Relaxed structures from a DFT study of these cases:
- the reaction AlMe3 → AlC2H6* + CH3* (AlMe3 = trimethylaluminium) on amorphous SiO2 with 4.1 OH per nm²
- the reaction O-H* + AlMe3 → O-AlMe2* + CH4 (AlMe3 = trimethylaluminium) on amorphous SiO2 with 4.1 OH per nm²
- trimethylaluminium adsorbed on amorphous SiO2 with 4.1 OH per nm²

They can include metastable forms and reference structures, such as a clean host or a free molecule. Learned potentials proposed many of the starting structures, and made any amorphous part.

A slab (AlC2H17O60Si29), relaxed in r2SCAN+rVV10 with the first 34 atoms held:
109
Lattice="12.0481 0 0 -0.1842 12.0409 0 0 0 30" pbc="T T F"
H 6.495 8.504 6
H 1.397 2.37 6.221
H 5.891 4.253 6.189
H 11.44 11.547 6.235
O 0.269 11.591 6.618
O 0.771 2.226 6.933
O 8.161 3.645 7.092
H 10.633 4.226 7.212
Si 6.606 3.958 7.436
Si 6.571 8.685 7.449
Si 0.771 0.764 7.654
O 7.192 10.182 7.744
H 2.94 4.14 7.884
Si 9.444 3.98 8.027
O 5.941 2.668 8.148
O 7.549 7.546 8.092
O 5.076 8.57 8.086
O 2.237 0.405 8.21
O 6.488 5.182 8.481
O 9.145 0.083 8.704
O 11.695 0.874 8.784
O 9.067 5.368 8.81
O 3.884 10.753 8.875
O 9.703 2.679 8.951
Si 7.654 6.183 8.968
Si 7.948 10.878 9.001
Si 3.326 0.06 9.346
Si 10.2 1.178 9.301
Si 4.285 9.267 9.312
O 8.806 9.659 9.647
O 2.968 8.441 9.835
O 6.863 11.426 10.101
O 5.329 9.28 10.562
O 2.308 11.819 10.685
Si 3.012 4.294 9.328
O 3.011 5.89 9.46
O 4.472 1.165 9.661
Si 5.364 2.517 9.667
O 4.382 3.748 9.987
O 1.805 3.584 10.147
O 7.333 6.425 10.538
Si 2.845 7.02 10.571
O 6.529 2.638 10.802
O 10.356 1.096 10.901
Si 9.195 9.489 11.217
O 1.397 6.784 11.268
O 10.68 10.014 11.491
O 11.741 3.268 11.561
O 4.126 7.032 11.581
O 9.052 3.195 11.749
Si 1.309 3.306 11.668
O 9.009 7.976 11.731
Si 7.107 11.504 11.708
Si 10.453 2.365 11.911
Si 4.959 8.401 11.911
O 7.974 0.876 12.008
Si 7.621 2.448 11.988
Si 7.666 7.096 11.962
Si 2.012 0.284 12.139
O 8.169 10.367 12.103
O 1.969 1.916 12.218
O 0.33 11.802 12.356
O 6.406 7.99 12.492
O 1.712 4.571 12.63
Si 1.165 6.108 12.73
O 5.867 11.369 12.746
Si 11.441 10.579 12.799
O 3.987 9.259 12.866
O 7.962 6.066 13.169
O 11.698 6.107 13.329
O 0.248 9.318 13.33
O 2.751 11.609 13.267
O 10.686 1.831 13.409
O 7.162 2.775 13.504
O 1.938 7.162 13.708
O 10.405 11.211 13.89
Si 3.358 10.27 13.964
Si 1.148 8.442 14.358
Si 5.922 11.361 14.398
Si 10.306 0.675 14.47
Si 8.181 6.388 14.746
O 8.725 0.853 14.767
H 4.431 6.199 14.784
Si 7.438 1.88 14.859
Si 11.315 6.42 14.902
O 2.276 9.474 14.881
O 7.124 10.37 14.913
O 4.556 10.714 14.941
H 8.004 10.766 14.876
O 6.216 0.814 14.971
O 9.739 6.687 14.988
H 7.253 8.655 15.04
O 7.284 7.7 15.28
O 0.099 7.751 15.393
O 11.206 0.794 15.803
O 11.677 5.153 15.842
O 7.465 5.384 15.758
C 4.467 6.362 15.866
H 7.537 3.8 16.011
O 7.585 2.817 16.132
H 3.854 7.244 16.082
H 11.109 1.58 16.346
H 0.451 5.182 16.336
H 3.963 5.507 16.33
Al 6.287 6.558 16.533
C 6.726 7.066 18.355
H 7.802 7.195 18.501
H 6.245 8.006 18.643
H 6.394 6.315 19.079

A slab (AlC2H17O60Si29), relaxed in r2SCAN+rVV10 with the first 34 atoms held:
109
Lattice="12.0481 0 0 -0.1842 12.0409 0 0 0 30" pbc="T T F"
H 6.495 8.504 6
H 1.397 2.37 6.221
H 5.891 4.253 6.189
H 11.44 11.547 6.236
O 0.269 11.59 6.618
O 0.771 2.226 6.933
O 8.161 3.645 7.092
H 10.634 4.226 7.212
Si 6.606 3.958 7.436
Si 6.571 8.685 7.449
Si 0.771 0.764 7.654
O 7.192 10.182 7.744
H 2.94 4.14 7.884
Si 9.444 3.98 8.027
O 5.941 2.668 8.148
O 7.549 7.546 8.092
O 5.076 8.57 8.086
O 2.237 0.405 8.21
O 6.488 5.182 8.481
O 9.145 0.083 8.704
O 11.695 0.874 8.784
O 9.067 5.368 8.81
O 3.884 10.753 8.875
O 9.703 2.679 8.951
Si 7.654 6.183 8.968
Si 7.948 10.878 9.001
Si 3.326 0.06 9.347
Si 10.2 1.178 9.301
Si 4.285 9.267 9.312
O 8.806 9.659 9.647
O 2.968 8.441 9.835
O 6.863 11.426 10.101
O 5.329 9.28 10.562
O 2.308 11.819 10.685
Si 3.013 4.294 9.328
O 3.012 5.89 9.46
O 4.472 1.164 9.662
Si 5.364 2.517 9.668
O 4.382 3.748 9.987
O 1.805 3.583 10.146
O 7.335 6.426 10.538
Si 2.845 7.019 10.571
O 6.53 2.637 10.801
O 10.357 1.096 10.901
Si 9.194 9.49 11.218
O 1.397 6.784 11.266
O 10.679 10.017 11.491
O 11.741 3.269 11.559
O 4.126 7.032 11.581
O 9.053 3.196 11.75
Si 1.309 3.305 11.666
O 9.009 7.977 11.732
Si 7.106 11.505 11.708
Si 10.454 2.366 11.911
Si 4.959 8.4 11.911
O 7.976 0.876 12.008
Si 7.621 2.448 11.988
Si 7.666 7.096 11.962
Si 2.013 0.283 12.14
O 8.167 10.367 12.103
O 1.967 1.916 12.218
O 0.331 11.8 12.358
O 6.405 7.988 12.492
O 1.712 4.571 12.629
Si 1.164 6.107 12.728
O 5.866 11.373 12.746
Si 11.439 10.58 12.799
O 3.987 9.26 12.866
O 7.965 6.067 13.169
O 11.697 6.105 13.326
O 0.243 9.317 13.332
O 2.753 11.61 13.267
O 10.689 1.833 13.409
O 7.16 2.774 13.503
O 1.935 7.161 13.707
O 10.402 11.214 13.89
Si 3.359 10.271 13.964
Si 1.145 8.442 14.357
Si 5.923 11.362 14.398
Si 10.307 0.678 14.47
Si 8.181 6.386 14.748
O 8.727 0.86 14.769
H 4.414 6.309 14.776
Si 7.438 1.883 14.86
Si 11.321 6.412 14.902
O 2.273 9.476 14.879
O 7.128 10.372 14.909
O 4.557 10.715 14.941
H 8.009 10.766 14.862
O 6.218 0.813 14.974
O 9.743 6.659 14.999
H 7.27 8.666 15.033
O 7.305 7.712 15.28
O 0.096 7.75 15.391
O 11.21 0.796 15.802
O 11.707 5.147 15.836
O 7.444 5.393 15.755
C 4.46 6.443 15.861
H 7.526 3.807 16.009
O 7.585 2.824 16.129
H 3.87 7.333 16.102
H 11.123 1.586 16.339
H 0.47 5.197 16.344
H 3.936 5.589 16.305
Al 6.285 6.587 16.528
C 6.734 7.075 18.354
H 7.81 7.22 18.489
H 6.241 8.002 18.664
H 6.425 6.306 19.068

A slab (H12O60Si29), relaxed in r2SCAN+rVV10 with the first 34 atoms held:
101
Lattice="12.0481 0 0 -0.1842 12.0409 0 0 0 30" pbc="T T F"
H 6.495 8.504 6
H 1.397 2.37 6.221
H 5.891 4.253 6.189
H 11.44 11.547 6.236
O 0.269 11.59 6.618
O 0.771 2.226 6.933
O 8.161 3.645 7.092
H 10.634 4.226 7.212
Si 6.606 3.958 7.436
Si 6.571 8.685 7.449
Si 0.771 0.764 7.654
O 7.192 10.182 7.744
H 2.94 4.14 7.884
Si 9.444 3.98 8.027
O 5.941 2.668 8.148
O 7.549 7.546 8.092
O 5.076 8.57 8.086
O 2.237 0.405 8.21
O 6.488 5.182 8.481
O 9.145 0.083 8.704
O 11.695 0.874 8.784
O 9.067 5.368 8.81
O 3.884 10.753 8.875
O 9.703 2.679 8.951
Si 7.654 6.183 8.968
Si 7.948 10.878 9
Si 3.326 0.06 9.346
Si 10.2 1.178 9.301
Si 4.285 9.267 9.312
O 8.806 9.659 9.647
O 2.968 8.441 9.835
O 6.863 11.426 10.101
O 5.329 9.28 10.562
O 2.308 11.819 10.685
Si 2.956 4.266 9.341
O 2.935 5.862 9.497
Si 5.336 2.524 9.638
O 4.455 1.165 9.662
O 4.332 3.73 9.99
O 1.748 3.512 10.142
O 7.39 6.436 10.55
O 6.58 2.656 10.64
Si 2.89 7.017 10.595
O 10.309 1.095 10.91
Si 9.237 9.492 11.188
O 10.852 9.796 11.318
O 1.491 6.818 11.392
O 4.209 7.025 11.541
Si 1.261 3.248 11.674
O 11.697 3.193 11.658
Si 7.184 11.541 11.721
O 8.988 3.224 11.786
O 9.029 8.022 11.752
Si 5.013 8.407 11.914
Si 10.35 2.333 11.98
Si 7.51 2.544 11.95
Si 7.705 7.097 11.994
O 8.476 10.602 12.037
O 7.852 0.976 12.113
Si 2.098 0.258 12.176
O 1.916 1.855 12.248
Si -0.087 10.146 12.344
O 0.405 11.625 12.39
O 6.461 8.027 12.472
O 1.767 4.489 12.605
O 5.992 11.176 12.728
Si 1.306 6.033 12.811
O 3.996 9.226 12.858
O 6.714 3.045 13.249
O 8.033 6.12 13.218
O 0.585 9.015 13.156
O 2.831 11.588 13.285
O 11.848 6.089 13.394
O 10.478 1.774 13.466
O 2.185 6.968 13.836
Si 3.534 10.278 13.999
Si 1.437 8.285 14.43
Si 6.187 11.316 14.413
O 6.293 0.871 14.73
Si 6.854 2.369 14.746
Si 8.289 6.595 14.789
Si 11.388 6.464 14.94
O 9.873 6.955 14.884
O 2.42 9.461 14.894
O 7.461 10.574 14.93
O 4.737 10.726 14.928
Si 9.843 1.535 14.953
O 8.458 2.394 15.064
H 7.499 8.792 15.114
O 7.383 7.816 15.243
H 8.682 11.439 15.162
O 9.526 12.028 15.278
O 0.275 7.753 15.402
H 8.468 4.521 15.628
O 7.935 5.318 15.735
O 6.021 3.222 15.819
H 11.421 4.332 15.821
O 10.928 2.31 15.915
O 11.688 5.254 15.948
H 6.329 4.127 15.965
H 10.99 1.998 16.821

A slab (AlC3H21O60Si29), relaxed in r2SCAN+rVV10 with the first 34 atoms held:
114
Lattice="12.0481 0 0 -0.1842 12.0409 0 0 0 30" pbc="T T F"
H 6.495 8.504 6
H 1.397 2.37 6.221
H 5.891 4.253 6.189
H 11.44 11.547 6.236
O 0.269 11.59 6.618
O 0.771 2.226 6.933
O 8.161 3.645 7.092
H 10.634 4.226 7.212
Si 6.606 3.958 7.436
Si 6.571 8.685 7.449
Si 0.771 0.764 7.654
O 7.192 10.182 7.744
H 2.94 4.14 7.884
Si 9.444 3.98 8.027
O 5.941 2.668 8.148
O 7.549 7.546 8.092
O 5.076 8.57 8.086
O 2.237 0.405 8.21
O 6.488 5.182 8.481
O 9.145 0.083 8.704
O 11.695 0.874 8.784
O 9.067 5.368 8.81
O 3.884 10.753 8.875
O 9.703 2.679 8.951
Si 7.654 6.183 8.968
Si 7.948 10.878 9.001
Si 3.326 0.06 9.347
Si 10.2 1.178 9.301
Si 4.285 9.267 9.312
O 8.806 9.659 9.647
O 2.968 8.441 9.835
O 6.863 11.426 10.101
O 5.329 9.28 10.562
O 2.308 11.819 10.685
Si 2.943 4.273 9.346
O 3.011 5.871 9.474
Si 5.324 2.518 9.627
O 4.481 1.144 9.656
O 4.306 3.699 10.003
O 1.712 3.575 10.168
O 6.593 2.671 10.604
O 7.386 6.444 10.553
Si 2.895 7.015 10.583
O 10.278 1.097 10.92
Si 9.341 9.52 11.172
O 10.91 9.82 11.321
O 1.505 6.728 11.352
O 4.199 7.046 11.566
Si 1.271 3.234 11.706
Si 7.224 11.552 11.693
O 11.699 3.143 11.762
O 8.997 3.231 11.805
O 9.04 8.05 11.753
Si 7.512 2.569 11.908
Si 5.011 8.418 11.916
Si 10.339 2.3 12.021
Si 7.716 7.149 11.966
O 8.466 10.584 12.032
O 7.82 0.998 12.12
Si 2.007 0.224 12.155
O 1.947 1.849 12.224
O 0.357 11.666 12.424
O 6.469 8.056 12.485
O 1.77 4.46 12.661
Si 11.727 10.211 12.684
Si 1.323 6.016 12.8
O 6.043 11.202 12.756
O 0.848 9.093 12.93
O 4.084 9.27 12.911
O 6.681 3.103 13.183
O 8.003 6.167 13.219
O 2.828 11.622 13.261
O 11.851 6.086 13.365
O 10.324 1.725 13.531
O 2.192 6.965 13.817
Si 3.479 10.321 13.977
H 9.903 11.079 14.021
C 10.624 10.276 14.135
Si 1.451 8.362 14.26
H 10.087 9.335 14.264
Si 6.043 11.492 14.36
O 6.42 0.982 14.749
Si 6.836 2.548 14.704
Si 8.335 6.555 14.76
Si 11.465 6.529 14.903
O 9.898 6.885 14.908
O 2.455 9.461 14.905
H 7.418 9.736 14.912
O 4.674 10.872 14.925
Si 9.809 1.858 15.071
O 8.415 2.727 15.081
H 11.187 10.46 15.051
O 7.323 10.704 15.079
O 7.51 7.91 15.211
O 0.254 7.893 15.252
O 5.884 3.322 15.734
H 8.359 4.541 15.741
O 9.609 0.476 15.805
O 10.914 2.801 15.848
O 7.873 5.38 15.775
H 6.129 4.237 15.919
H 11.52 4.492 15.863
O 11.853 5.401 15.973
H 7.627 8.085 16.155
H 9.691 9.118 16.606
Al 8.347 11.395 16.62
H 11.25 2.425 16.666
C 9.167 9.756 17.321
H 6.985 1.268 17.519
C 7.21 0.228 17.767
H 6.067 11.738 17.777
H 8.429 9.141 17.855
H 9.908 10.016 18.086
H 7.563 0.223 18.805
